Relaxed structures from a DFT study of these cases:
- dicarbonyl(methylcyclopentadienyl)(nitrosyl)molybdenum adsorbed on a full inhibitor layer of acetic acid (bound by AcOH + OH* → C2H3O2* + H2O; 5.4 per nm²) on amorphous Al2O3 with 7.2 OH per nm²
- the reaction [C2H3O2]* + Mo(MeCp)(CO)2(NO) → [C2H3O2]Mo(MeCp)(CO)(NO)* + CO (Mo(MeCp)(CO)2(NO) = dicarbonyl(methylcyclopentadienyl)(nitrosyl)molybdenum) at a full inhibitor layer of acetic acid (bound by AcOH + OH* → C2H3O2* + H2O; 5.4 per nm²) on amorphous Al2O3 with 7.2 OH per nm²
- the reaction O-H* + Mo(MeCp)(CO)2(NO) → O-Mo(CO)2(NO)* + MeCpH (Mo(MeCp)(CO)2(NO) = dicarbonyl(methylcyclopentadienyl)(nitrosyl)molybdenum) at a full inhibitor layer of acetic acid (bound by AcOH + OH* → C2H3O2* + H2O; 5.4 per nm²) on amorphous Al2O3 with 7.2 OH per nm²
- dicarbonyl(methylcyclopentadienyl)(nitrosyl)molybdenum adsorbed on a full inhibitor layer of acetic acid (bound by AcOH + OH* → C2H3O2* + H2O; 5.4 per nm²), less one molecule per cell, on amorphous Al2O3 with 7.2 OH per nm²
- the reaction [C2H3O2]* + Mo(MeCp)(CO)2(NO) → [C2H3O2]Mo(MeCp)(CO)(NO)* + CO (Mo(MeCp)(CO)2(NO) = dicarbonyl(methylcyclopentadienyl)(nitrosyl)molybdenum) at a full inhibitor layer of acetic acid (bound by AcOH + OH* → C2H3O2* + H2O; 5.4 per nm²), less one molecule per cell, on amorphous Al2O3 with 7.2 OH per nm²
- the reaction O-H* + Mo(MeCp)(CO)2(NO) → O-Mo(CO)2(NO)* + MeCpH (Mo(MeCp)(CO)2(NO) = dicarbonyl(methylcyclopentadienyl)(nitrosyl)molybdenum) at a full inhibitor layer of acetic acid (bound by AcOH + OH* → C2H3O2* + H2O; 5.4 per nm²), less one molecule per cell, on amorphous Al2O3 with 7.2 OH per nm²
- the reaction Mo(MeCp)(CO)2(NO) → Mo(MeCp)(CO)(NO)* + CO (Mo(MeCp)(CO)2(NO) = dicarbonyl(methylcyclopentadienyl)(nitrosyl)molybdenum) at a full inhibitor layer of acetic acid (bound by AcOH + OH* → C2H3O2* + H2O; 5.4 per nm²), less one molecule per cell, on amorphous Al2O3 with 7.2 OH per nm²

They can include metastable forms and reference structures, such as a clean host or a free molecule. Learned potentials proposed many of the starting structures, and made any amorphous part.

A slab (Al36C10H24O66), relaxed in r2SCAN+rVV10 with the first 52 atoms held:
136
Lattice="10.3634 0 0 -0.0736 10.699 0 0 0 27.5" pbc="T T F"
H 0.559 4.656 6
H 9.607 0.713 6.199
H 5.632 10.403 6.731
O 0.467 5.129 6.829
O 9.748 10.666 6.761
H 9.216 6.821 7.071
O 5.081 10.394 7.52
H 5.85 3.325 7.611
H 1.074 0.032 7.696
O 8.667 6.339 7.703
O 9.895 2.857 7.856
O 7.309 9.059 7.923
O 7.394 1.112 8.008
O 5.21 2.731 8.013
O 2.407 3.369 8.13
Al 9.449 4.684 8.081
Al 1.776 5.05 8.104
O 2.843 6.349 8.106
Al 8.641 10.293 8.097
O 1.708 0.529 8.281
Al 1.059 2.227 8.485
Al 5.694 1.061 8.626
O 7.882 4.029 8.639
O 9.609 8.793 8.656
Al 8.473 2.212 8.85
Al 5.698 9.097 8.78
Al 8.071 7.672 8.858
O 3.776 9.044 9.201
Al 3.864 3.176 9.336
O 0.419 4.942 9.326
O 9.387 0.712 9.424
Al 3.141 7.388 9.432
O 4.031 1.361 9.509
O 6.329 7.542 9.528
Al 2.936 10.63 9.5
O 5.972 10.427 9.972
Al 6.879 4.149 10.114
O 0.801 2.328 10.245
O 5.134 4.168 10.174
Al 10.305 8.272 10.16
O 1.593 7.613 10.329
O 9.011 7.104 10.36
O 7.605 2.534 10.503
O 2.728 4.054 10.619
Al 0.226 0.58 10.739
O 4.096 6.629 10.674
Al 0.954 4.024 10.781
O 1.936 10.629 10.955
O 7.274 5.504 11.122
Al 5.875 6.843 11.183
O 9.971 9.604 11.252
Al 4.009 4.947 11.604
Al 5.89 10.167 11.637
Al 8.893 5.906 11.687
O 10.04 4.506 11.931
Al 8.064 1.857 12.099
Al 1.974 7.3 12.1
O 6.371 8.489 12.135
O 9.751 1.269 12.282
O 4.405 10.591 12.509
O 6.835 0.681 12.555
O 2.435 5.661 12.551
O 5.272 5.943 12.62
O 0.294 7.464 12.733
Al 2.563 10.393 12.673
O 4.53 3.622 12.785
Al 10.042 9.125 12.919
O 2.873 8.528 13.033
O 2.332 1.433 13.22
O 7.721 3.198 13.216
O 8.564 5.893 13.435
O 0.891 10.176 13.566
Al 0.466 1.175 13.825
Al 3.509 2.573 13.756
Al 6.061 3.442 13.759
Al 9.475 4.277 13.8
Al 6.906 8.553 13.864
O 8.686 8.577 13.919
Al 5.421 0.371 14.012
O 0.215 2.881 14.337
Al 2.105 5.404 14.274
Al 5.084 6.118 14.311
Al 9.662 6.955 14.438
O 5.107 2.031 14.499
H 1.53 3.325 14.645
O 0.402 5.503 14.594
O 2.514 3.719 14.688
O 5.488 7.79 14.658
Al 3.623 8.317 14.694
O 6.677 10.109 14.707
O 3.426 6.422 14.88
O 6.082 4.804 14.979
O 4.016 10.127 14.963
O 9.402 0.887 15.184
O 8.707 3.94 15.533
O 0.423 7.99 15.502
H 3.325 10.607 15.462
Al 7.992 10.622 15.743
O 1.887 1.01 15.804
O 8.343 6.693 15.798
Al 9.667 2.512 15.969
Al 7.539 5.114 15.989
O 2.481 8.518 16.124
C 1.258 8.301 16.388
H 8.509 7.107 16.665
O 7.055 1.051 16.784
C 1.827 1.805 16.768
O 8.276 9.381 16.944
O 0.812 2.555 16.991
H 3.627 2.759 17.293
H 6.218 7.888 17.332
O 8.702 2.294 17.589
H 5.558 9.484 17.604
H 3.588 1.046 17.721
C 7.569 1.768 17.71
C 2.996 1.959 17.693
O 6.948 5.079 17.663
C 0.817 8.458 17.802
H 0.187 9.349 17.875
C 6.237 8.732 18.021
H 0.177 7.625 18.096
C 7.607 9.355 18.105
O 8.415 6.544 18.518
H 1.671 8.549 18.467
H 2.671 2.249 18.689
C 7.482 5.765 18.657
H 6.163 2.9 18.773
C 6.767 2.005 18.941
H 5.885 8.444 19.009
H 6.114 1.159 19.138
O 8.051 9.847 19.117
H 7.429 2.18 19.785
H 5.771 5.404 19.901
C 6.85 5.517 19.996
H 7.246 4.583 20.4
H 7.102 6.325 20.679

A slab (Al36C10H24O66), relaxed in r2SCAN+rVV10 with the first 52 atoms held:
136
Lattice="10.3634 0 0 -0.0736 10.699 0 0 0 27.5" pbc="T T F"
H 0.559 4.656 6
H 9.607 0.713 6.199
H 5.632 10.403 6.731
O 0.467 5.129 6.829
O 9.748 10.666 6.761
H 9.216 6.821 7.071
O 5.081 10.394 7.52
H 5.85 3.325 7.611
H 1.074 0.032 7.696
O 8.667 6.339 7.703
O 9.895 2.857 7.856
O 7.309 9.059 7.923
O 7.394 1.112 8.008
O 5.21 2.731 8.013
O 2.407 3.369 8.13
Al 9.449 4.684 8.081
Al 1.776 5.05 8.104
O 2.843 6.349 8.106
Al 8.641 10.293 8.097
O 1.708 0.529 8.281
Al 1.059 2.227 8.485
Al 5.694 1.061 8.626
O 7.882 4.029 8.639
O 9.609 8.793 8.656
Al 8.473 2.212 8.85
Al 5.698 9.097 8.78
Al 8.071 7.672 8.858
O 3.776 9.044 9.201
Al 3.864 3.176 9.336
O 0.419 4.942 9.326
O 9.387 0.712 9.424
Al 3.141 7.388 9.432
O 4.031 1.361 9.509
O 6.329 7.542 9.528
Al 2.936 10.63 9.5
O 5.972 10.427 9.972
Al 6.879 4.149 10.114
O 0.801 2.328 10.245
O 5.134 4.168 10.174
Al 10.305 8.272 10.16
O 1.593 7.613 10.329
O 9.011 7.104 10.36
O 7.605 2.534 10.503
O 2.728 4.054 10.619
Al 0.226 0.58 10.739
O 4.096 6.629 10.674
Al 0.954 4.024 10.781
O 1.936 10.629 10.955
O 7.274 5.504 11.122
Al 5.875 6.843 11.183
O 9.971 9.604 11.252
Al 4.009 4.947 11.604
Al 5.892 10.173 11.639
Al 8.893 5.905 11.675
O 10.04 4.51 11.927
Al 8.074 1.853 12.104
Al 1.974 7.305 12.102
O 6.374 8.49 12.13
O 9.76 1.27 12.287
O 2.432 5.661 12.543
O 4.416 10.593 12.526
O 6.851 0.665 12.575
O 5.27 5.946 12.616
O 0.296 7.475 12.735
Al 2.564 10.403 12.672
O 4.532 3.627 12.796
Al 10.046 9.137 12.921
O 2.876 8.534 13.036
O 2.349 1.439 13.225
O 7.725 3.204 13.208
O 8.566 5.908 13.419
O 0.894 10.187 13.559
Al 3.523 2.574 13.771
Al 6.071 3.456 13.762
Al 9.464 4.288 13.788
Al 0.479 1.182 13.863
Al 6.905 8.55 13.852
O 8.689 8.586 13.932
Al 5.444 0.367 14.03
O 0.191 2.895 14.342
Al 2.106 5.392 14.261
Al 5.079 6.119 14.307
Al 9.659 6.954 14.422
O 5.13 2.033 14.51
O 0.406 5.515 14.589
H 1.534 3.323 14.674
O 2.512 3.713 14.704
O 5.486 7.792 14.651
Al 3.634 8.326 14.692
O 6.687 10.085 14.748
O 3.419 6.421 14.867
O 6.084 4.819 14.968
O 4.021 10.13 14.981
O 9.329 0.915 15.17
H 3.298 10.595 15.443
O 8.693 4.009 15.506
O 0.454 8.006 15.451
O 1.74 0.982 15.732
O 8.323 6.725 15.81
Al 8.029 10.551 15.778
Al 9.588 2.541 15.942
Al 7.517 5.15 16.02
O 2.497 8.47 16.141
C 1.336 8 16.344
H 8.273 7.477 16.431
C 1.631 1.635 16.795
O 8.386 9.19 16.904
O 7.103 0.802 16.977
O 0.691 2.475 17.013
O 8.521 2.427 17.507
H 3.513 0.929 17.564
O 6.746 5.102 17.62
C 7.508 1.737 17.744
H 0.113 6.888 17.721
C 1.054 7.433 17.697
C 2.617 1.446 17.906
H 1.874 6.769 17.974
C 8.933 9.541 18.068
O 9.685 10.493 18.168
H 2.868 2.411 18.345
H 1.04 8.249 18.423
H 2.125 0.849 18.678
H 5.84 2.631 18.654
C 7.462 5.357 18.696
O 8.675 5.487 18.674
C 6.694 2.021 18.962
H 8.763 7.656 19.079
C 8.502 8.704 19.234
H 7.414 8.754 19.316
H 6.31 1.095 19.385
H 7.281 2.575 19.69
C 6.644 5.52 19.949
H 6.076 6.45 19.872
H 5.915 4.715 20.044
H 8.962 9.07 20.148
H 7.289 5.561 20.823

A slab (Al36C10H24O66), relaxed in r2SCAN+rVV10 with the first 52 atoms held:
136
Lattice="10.3634 0 0 -0.0736 10.699 0 0 0 27.5" pbc="T T F"
H 0.559 4.656 6
H 9.607 0.713 6.199
H 5.632 10.403 6.731
O 0.467 5.129 6.829
O 9.748 10.666 6.761
H 9.216 6.821 7.071
O 5.081 10.394 7.52
H 5.85 3.325 7.611
H 1.074 0.032 7.696
O 8.667 6.339 7.703
O 9.895 2.857 7.856
O 7.309 9.059 7.923
O 7.394 1.112 8.008
O 5.21 2.731 8.013
O 2.407 3.369 8.13
Al 9.449 4.684 8.081
Al 1.776 5.05 8.104
O 2.843 6.349 8.106
Al 8.641 10.293 8.097
O 1.708 0.529 8.281
Al 1.059 2.227 8.485
Al 5.694 1.061 8.626
O 7.882 4.029 8.639
O 9.609 8.793 8.656
Al 8.473 2.212 8.85
Al 5.698 9.097 8.78
Al 8.071 7.672 8.858
O 3.776 9.044 9.201
Al 3.864 3.176 9.336
O 0.419 4.942 9.326
O 9.387 0.712 9.424
Al 3.141 7.388 9.432
O 4.031 1.361 9.509
O 6.329 7.542 9.528
Al 2.936 10.63 9.5
O 5.972 10.427 9.972
Al 6.879 4.149 10.114
O 0.801 2.328 10.245
O 5.134 4.168 10.174
Al 10.305 8.272 10.16
O 1.593 7.613 10.329
O 9.011 7.104 10.36
O 7.605 2.534 10.503
O 2.728 4.054 10.619
Al 0.226 0.58 10.739
O 4.096 6.629 10.674
Al 0.954 4.024 10.781
O 1.936 10.629 10.955
O 7.274 5.504 11.122
Al 5.875 6.843 11.183
O 9.971 9.604 11.252
Al 4.009 4.947 11.604
Al 5.901 10.172 11.639
Al 8.892 5.912 11.671
O 10.027 4.504 11.925
Al 8.083 1.852 12.102
Al 1.972 7.296 12.105
O 6.382 8.487 12.126
O 9.774 1.274 12.303
O 2.429 5.656 12.543
O 4.422 10.583 12.52
O 6.858 0.671 12.569
O 5.268 5.945 12.617
O 0.284 7.465 12.725
Al 2.573 10.396 12.669
O 4.544 3.607 12.773
Al 10.041 9.127 12.917
O 2.874 8.531 13.029
O 2.352 1.423 13.241
O 7.74 3.207 13.211
O 8.548 5.92 13.414
O 0.895 10.161 13.564
Al 3.5 2.606 13.793
Al 6.065 3.446 13.751
Al 9.429 4.307 13.77
Al 0.507 1.146 13.88
Al 6.9 8.539 13.85
O 8.689 8.59 13.942
Al 5.434 0.371 14.023
O 0.223 2.899 14.34
Al 2.113 5.352 14.27
Al 5.065 6.109 14.308
Al 9.663 6.948 14.419
O 5.132 2.033 14.511
H 1.206 3.274 14.562
O 0.391 5.496 14.564
O 2.522 3.72 14.702
O 5.487 7.781 14.653
Al 3.629 8.317 14.687
O 6.681 10.082 14.731
O 3.407 6.434 14.862
O 6.086 4.812 14.963
O 4.018 10.124 14.974
O 9.314 0.944 15.157
O 0.462 7.984 15.45
H 3.296 10.585 15.438
O 8.694 3.997 15.496
O 1.694 0.988 15.718
Al 8.027 10.544 15.749
O 8.331 6.712 15.809
Al 9.547 2.533 15.988
Al 7.514 5.145 16.013
O 2.496 8.48 16.143
C 1.343 7.991 16.344
H 8.281 7.465 16.428
C 1.631 1.689 16.753
O 8.4 9.191 16.876
O 7.088 0.779 16.958
O 0.674 2.502 17.001
H 3.577 1.065 17.425
O 8.471 2.422 17.52
O 6.772 5.079 17.626
C 7.461 1.715 17.735
H 0.143 6.845 17.714
C 1.064 7.423 17.697
C 2.704 1.601 17.792
H 1.905 6.794 17.992
C 8.931 9.546 18.044
H 2.978 2.607 18.11
O 9.652 10.521 18.156
H 1.01 8.244 18.417
H 5.839 2.701 18.622
O 8.726 5.446 18.641
H 2.29 1.079 18.658
C 7.517 5.293 18.692
C 6.616 1.996 18.931
H 8.769 7.639 19.021
C 8.52 8.686 19.2
H 6.134 1.087 19.283
H 7.433 8.747 19.303
H 7.21 2.461 19.713
H 5.826 4.813 19.952
C 6.747 5.39 19.983
H 6.476 6.438 20.133
H 8.998 9.031 20.113
H 7.376 5.084 20.816

A slab (Al36C18H31MoNO69), relaxed in r2SCAN+rVV10 with the first 52 atoms held:
156
Lattice="10.3634 0 0 -0.0736 10.699 0 0 0 30" pbc="T T F"
H 0.559 4.656 6
H 9.607 0.713 6.199
H 5.632 10.403 6.731
O 0.467 5.129 6.829
O 9.748 10.666 6.761
H 9.216 6.821 7.071
O 5.081 10.394 7.52
H 5.85 3.325 7.611
H 1.074 0.032 7.696
O 8.667 6.339 7.703
O 9.895 2.857 7.856
O 7.309 9.059 7.923
O 7.394 1.112 8.008
O 5.21 2.731 8.013
O 2.407 3.369 8.13
Al 9.449 4.684 8.081
Al 1.776 5.05 8.104
O 2.843 6.349 8.106
Al 8.641 10.293 8.097
O 1.708 0.529 8.281
Al 1.059 2.227 8.485
Al 5.694 1.061 8.626
O 7.882 4.029 8.639
O 9.609 8.793 8.656
Al 8.473 2.212 8.85
Al 5.698 9.097 8.78
Al 8.071 7.672 8.858
O 3.776 9.044 9.201
Al 3.864 3.176 9.336
O 0.419 4.942 9.326
O 9.387 0.712 9.424
Al 3.141 7.388 9.432
O 4.031 1.361 9.509
O 6.329 7.542 9.528
Al 2.936 10.63 9.5
O 5.972 10.427 9.972
Al 6.879 4.149 10.114
O 0.801 2.328 10.245
O 5.134 4.168 10.174
Al 10.305 8.272 10.16
O 1.593 7.613 10.329
O 9.011 7.104 10.36
O 7.605 2.534 10.503
O 2.728 4.054 10.619
Al 0.226 0.58 10.739
O 4.096 6.629 10.674
Al 0.954 4.024 10.781
O 1.936 10.629 10.955
O 7.274 5.504 11.122
Al 5.875 6.843 11.183
O 9.971 9.604 11.252
Al 4.009 4.947 11.604
Al 5.898 10.154 11.632
Al 8.894 5.907 11.676
O 10.045 4.507 11.924
Al 8.075 1.843 12.1
Al 1.974 7.296 12.1
O 6.374 8.482 12.134
O 9.762 1.258 12.298
O 4.419 10.583 12.503
O 6.857 0.649 12.563
O 2.472 5.683 12.599
O 5.265 5.961 12.633
O 0.294 7.466 12.714
Al 2.571 10.401 12.663
O 4.54 3.642 12.794
Al 10.041 9.131 12.912
O 2.886 8.527 13.016
O 2.353 1.422 13.226
O 7.725 3.194 13.197
O 8.55 5.89 13.413
O 0.9 10.162 13.573
Al 3.527 2.572 13.755
Al 6.078 3.453 13.765
Al 9.473 4.271 13.777
Al 0.487 1.158 13.878
Al 6.915 8.557 13.864
O 8.683 8.568 13.881
Al 5.46 0.378 13.995
Al 2.093 5.391 14.314
Al 5.098 6.118 14.328
O 0.195 2.862 14.353
Al 9.644 6.952 14.394
O 5.137 2.031 14.46
H 1.5 3.297 14.622
O 2.486 3.697 14.648
O 0.385 5.505 14.554
O 5.468 7.806 14.639
Al 3.659 8.366 14.648
O 6.685 10.094 14.743
O 6.115 4.825 14.984
O 3.432 6.414 14.977
O 4.045 10.156 14.955
O 9.33 0.882 15.247
O 0.391 7.986 15.447
H 3.333 10.63 15.427
O 8.708 3.982 15.469
O 1.78 0.946 15.749
O 8.305 6.764 15.76
Al 7.902 10.667 15.859
Al 9.59 2.532 15.967
Al 7.574 5.156 15.98
O 2.45 8.585 15.995
C 1.213 8.462 16.256
H 8.451 7.18 16.64
O 6.936 1.133 16.799
C 1.623 1.548 16.838
O 0.677 2.379 17.046
O 4.564 3.24 17.044
N 4.025 4.302 17.037
O 8.028 9.469 17.177
C 1.541 5.407 17.426
Mo 3.418 5.941 17.353
H 0.133 9.858 17.359
O 8.522 2.49 17.536
C 0.736 8.972 17.557
H 3.432 0.763 17.698
C 7.416 1.923 17.684
O 0.456 5.113 17.723
O 7.359 5.085 17.737
H 6.069 7.424 17.861
C 2.529 1.291 18.001
H 0.078 8.246 18.037
H 3.889 8.977 17.997
H 1.561 9.252 18.199
O 8.588 6.827 18.415
C 5.147 7.174 18.362
C 8.213 9.918 18.414
H 2.787 2.235 18.48
C 4.005 8.017 18.477
C 8.129 5.708 18.606
O 9.146 0.045 18.683
H 1.968 0.7 18.729
H 5.73 1.538 18.935
C 6.635 2.138 18.935
H 6.375 3.192 18.994
C 4.86 5.995 19.113
H 6.243 9.578 19.15
H 5.511 5.143 19.219
C 3.036 7.359 19.258
H 2.055 7.723 19.518
C 7.274 9.405 19.463
H 8.887 4.002 19.58
H 7.399 8.331 19.578
C 3.548 6.084 19.656
H 7.273 1.89 19.784
C 8.415 4.944 19.862
H 3.293 4.11 20.441
H 7.49 4.706 20.389
H 1.818 5.075 20.424
H 7.473 9.911 20.405
H 9.071 5.521 20.509
O 0.453 1.958 20.616
C 2.896 5.116 20.586
C 9.763 1.744 20.955
H 3.072 5.399 21.629

A slab (Al36C17H31MoNO68), relaxed in r2SCAN+rVV10 with the first 52 atoms held:
154
Lattice="10.3634 0 0 -0.0736 10.699 0 0 0 30" pbc="T T F"
H 0.559 4.656 6
H 9.607 0.713 6.199
H 5.632 10.403 6.731
O 0.467 5.129 6.829
O 9.748 10.666 6.761
H 9.216 6.821 7.071
O 5.081 10.394 7.52
H 5.85 3.325 7.611
H 1.074 0.032 7.696
O 8.667 6.339 7.703
O 9.895 2.857 7.856
O 7.309 9.059 7.923
O 7.394 1.112 8.008
O 5.21 2.731 8.013
O 2.407 3.369 8.13
Al 9.449 4.684 8.081
Al 1.776 5.05 8.104
O 2.843 6.349 8.106
Al 8.641 10.293 8.097
O 1.708 0.529 8.281
Al 1.059 2.227 8.485
Al 5.694 1.061 8.626
O 7.882 4.029 8.639
O 9.609 8.793 8.656
Al 8.473 2.212 8.85
Al 5.698 9.097 8.78
Al 8.071 7.672 8.858
O 3.776 9.044 9.201
Al 3.864 3.176 9.336
O 0.419 4.942 9.326
O 9.387 0.712 9.424
Al 3.141 7.388 9.432
O 4.031 1.361 9.509
O 6.329 7.542 9.528
Al 2.936 10.63 9.5
O 5.972 10.427 9.972
Al 6.879 4.149 10.114
O 0.801 2.328 10.245
O 5.134 4.168 10.174
Al 10.305 8.272 10.16
O 1.593 7.613 10.329
O 9.011 7.104 10.36
O 7.605 2.534 10.503
O 2.728 4.054 10.619
Al 0.226 0.58 10.739
O 4.096 6.629 10.674
Al 0.954 4.024 10.781
O 1.936 10.629 10.955
O 7.274 5.504 11.122
Al 5.875 6.843 11.183
O 9.971 9.604 11.252
Al 4.009 4.947 11.604
Al 5.898 10.153 11.633
Al 8.893 5.908 11.676
O 10.043 4.508 11.923
Al 8.074 1.843 12.099
Al 1.974 7.296 12.101
O 6.373 8.482 12.134
O 9.761 1.257 12.296
O 4.418 10.582 12.503
O 6.857 0.65 12.562
O 2.471 5.684 12.598
O 5.266 5.961 12.633
O 0.293 7.466 12.712
Al 2.571 10.401 12.664
O 4.538 3.643 12.795
Al 10.042 9.13 12.913
O 2.886 8.527 13.017
O 2.352 1.42 13.229
O 7.723 3.194 13.195
O 8.548 5.892 13.413
O 0.899 10.162 13.573
Al 3.527 2.571 13.755
Al 6.077 3.453 13.765
Al 9.47 4.272 13.775
Al 0.485 1.157 13.874
Al 6.915 8.555 13.863
O 8.684 8.567 13.885
Al 5.46 0.377 13.995
O 0.192 2.861 14.347
Al 2.092 5.391 14.313
Al 5.099 6.117 14.329
Al 9.642 6.951 14.398
O 5.138 2.03 14.459
H 1.508 3.297 14.624
O 2.488 3.698 14.646
O 0.383 5.505 14.552
O 5.467 7.805 14.64
Al 3.659 8.366 14.65
O 6.685 10.092 14.74
O 6.115 4.824 14.988
O 3.431 6.412 14.977
O 4.044 10.157 14.954
O 9.334 0.877 15.243
O 0.395 7.984 15.446
H 3.336 10.631 15.433
O 8.707 3.982 15.464
O 1.787 0.947 15.764
O 8.305 6.761 15.764
Al 7.906 10.66 15.854
Al 9.59 2.531 15.96
Al 7.575 5.153 15.984
O 2.451 8.585 15.998
C 1.214 8.458 16.259
H 8.45 7.179 16.643
O 6.938 1.125 16.794
C 1.614 1.549 16.851
O 0.674 2.392 17.042
O 4.54 3.211 17.047
N 4.014 4.279 17.037
O 8.026 9.458 17.171
Mo 3.424 5.925 17.349
C 1.542 5.409 17.418
H 0.12 9.835 17.378
O 8.523 2.487 17.526
C 0.736 8.955 17.565
C 7.423 1.913 17.679
O 0.455 5.124 17.715
O 7.368 5.068 17.741
H 3.372 0.713 17.769
H 6.079 7.396 17.848
C 2.485 1.283 18.038
H 0.089 8.218 18.043
H 3.903 8.954 17.986
H 1.561 9.242 18.206
O 8.589 6.813 18.424
C 5.158 7.15 18.352
C 8.209 9.907 18.409
H 2.772 2.228 18.497
C 4.018 7.996 18.469
C 8.138 5.689 18.611
O 9.133 0.041 18.68
H 1.883 0.734 18.766
C 6.648 2.123 18.935
H 5.76 1.499 18.952
H 6.359 3.17 18.985
C 4.87 5.973 19.106
H 5.519 5.12 19.212
H 6.242 9.569 19.151
C 3.05 7.342 19.254
H 2.07 7.709 19.515
C 7.273 9.385 19.456
H 8.919 3.988 19.59
H 7.393 8.31 19.561
C 3.559 6.066 19.651
H 7.302 1.902 19.779
C 8.431 4.925 19.866
H 3.319 4.096 20.449
H 7.506 4.676 20.389
H 1.831 5.042 20.404
H 7.479 9.88 20.402
H 9.074 5.512 20.515
C 2.906 5.097 20.581
H 3.064 5.39 21.623

A slab (Al36C10H24O66), relaxed in r2SCAN+rVV10 with the first 52 atoms held:
136
Lattice="10.3634 0 0 -0.0736 10.699 0 0 0 27.5" pbc="T T F"
H 0.559 4.656 6
H 9.607 0.713 6.199
H 5.632 10.403 6.731
O 0.467 5.129 6.829
O 9.748 10.666 6.761
H 9.216 6.821 7.071
O 5.081 10.394 7.52
H 5.85 3.325 7.611
H 1.074 0.032 7.696
O 8.667 6.339 7.703
O 9.895 2.857 7.856
O 7.309 9.059 7.923
O 7.394 1.112 8.008
O 5.21 2.731 8.013
O 2.407 3.369 8.13
Al 9.449 4.684 8.081
Al 1.776 5.05 8.104
O 2.843 6.349 8.106
Al 8.641 10.293 8.097
O 1.708 0.529 8.281
Al 1.059 2.227 8.485
Al 5.694 1.061 8.626
O 7.882 4.029 8.639
O 9.609 8.793 8.656
Al 8.473 2.212 8.85
Al 5.698 9.097 8.78
Al 8.071 7.672 8.858
O 3.776 9.044 9.201
Al 3.864 3.176 9.336
O 0.419 4.942 9.326
O 9.387 0.712 9.424
Al 3.141 7.388 9.432
O 4.031 1.361 9.509
O 6.329 7.542 9.528
Al 2.936 10.63 9.5
O 5.972 10.427 9.972
Al 6.879 4.149 10.114
O 0.801 2.328 10.245
O 5.134 4.168 10.174
Al 10.305 8.272 10.16
O 1.593 7.613 10.329
O 9.011 7.104 10.36
O 7.605 2.534 10.503
O 2.728 4.054 10.619
Al 0.226 0.58 10.739
O 4.096 6.629 10.674
Al 0.954 4.024 10.781
O 1.936 10.629 10.955
O 7.274 5.504 11.122
Al 5.875 6.843 11.183
O 9.971 9.604 11.252
Al 4.009 4.947 11.604
Al 5.885 10.176 11.638
Al 8.896 5.902 11.678
O 10.041 4.503 11.928
Al 8.074 1.852 12.105
Al 1.972 7.303 12.1
O 6.367 8.497 12.133
O 9.757 1.265 12.295
O 2.433 5.661 12.545
O 4.407 10.599 12.52
O 6.839 0.675 12.569
O 5.272 5.946 12.613
O 0.294 7.469 12.732
Al 2.559 10.401 12.673
O 4.529 3.629 12.796
Al 10.039 9.13 12.922
O 2.876 8.531 13.033
O 2.342 1.437 13.228
O 7.724 3.2 13.215
O 8.568 5.895 13.421
O 0.889 10.179 13.563
Al 3.515 2.576 13.766
Al 6.068 3.455 13.762
Al 9.458 4.279 13.798
Al 0.477 1.172 13.878
Al 6.903 8.571 13.855
O 8.683 8.568 13.926
Al 5.433 0.377 14.022
Al 2.105 5.393 14.263
Al 5.086 6.125 14.299
O 0.179 2.881 14.355
Al 9.659 6.945 14.426
O 5.119 2.039 14.512
O 0.407 5.506 14.593
H 1.531 3.32 14.683
O 2.506 3.711 14.705
O 5.491 7.795 14.655
Al 3.635 8.326 14.688
O 6.677 10.108 14.743
O 3.426 6.418 14.866
O 6.081 4.82 14.967
O 4.012 10.132 14.969
O 9.325 0.894 15.22
H 3.291 10.593 15.439
O 8.688 4.001 15.524
O 0.469 7.998 15.452
O 1.737 0.963 15.727
O 8.371 6.699 15.827
Al 7.97 10.589 15.828
Al 9.586 2.533 15.962
Al 7.511 5.152 16.029
O 2.513 8.468 16.145
H 8.228 7.504 16.369
C 1.329 8.064 16.362
C 1.635 1.608 16.798
O 8.225 9.141 16.867
O 7.065 0.88 16.996
O 0.71 2.463 17.016
H 4.708 3.889 17.22
H 4.245 5.578 17.211
H 3.527 0.914 17.55
O 8.573 2.412 17.544
O 6.964 5.176 17.67
C 7.546 1.752 17.804
H 0.112 7.037 17.787
C 0.988 7.683 17.765
C 2.607 1.371 17.911
C 4.6 4.769 17.856
C 8.598 9.329 18.134
H 1.84 7.196 18.236
H 0.773 8.595 18.329
H 2.812 2.3 18.44
C 5.917 5.159 18.484
O 9.222 10.319 18.471
H 2.129 0.69 18.621
H 3.86 4.594 18.633
H 8.176 7.264 18.651
H 5.777 1.83 18.991
C 6.852 1.955 19.105
C 8.141 8.264 19.083
H 7.091 8.45 19.323
H 7.099 2.923 19.534
O 6.019 5.439 19.656
H 7.211 1.172 19.778
H 8.717 8.304 20.004
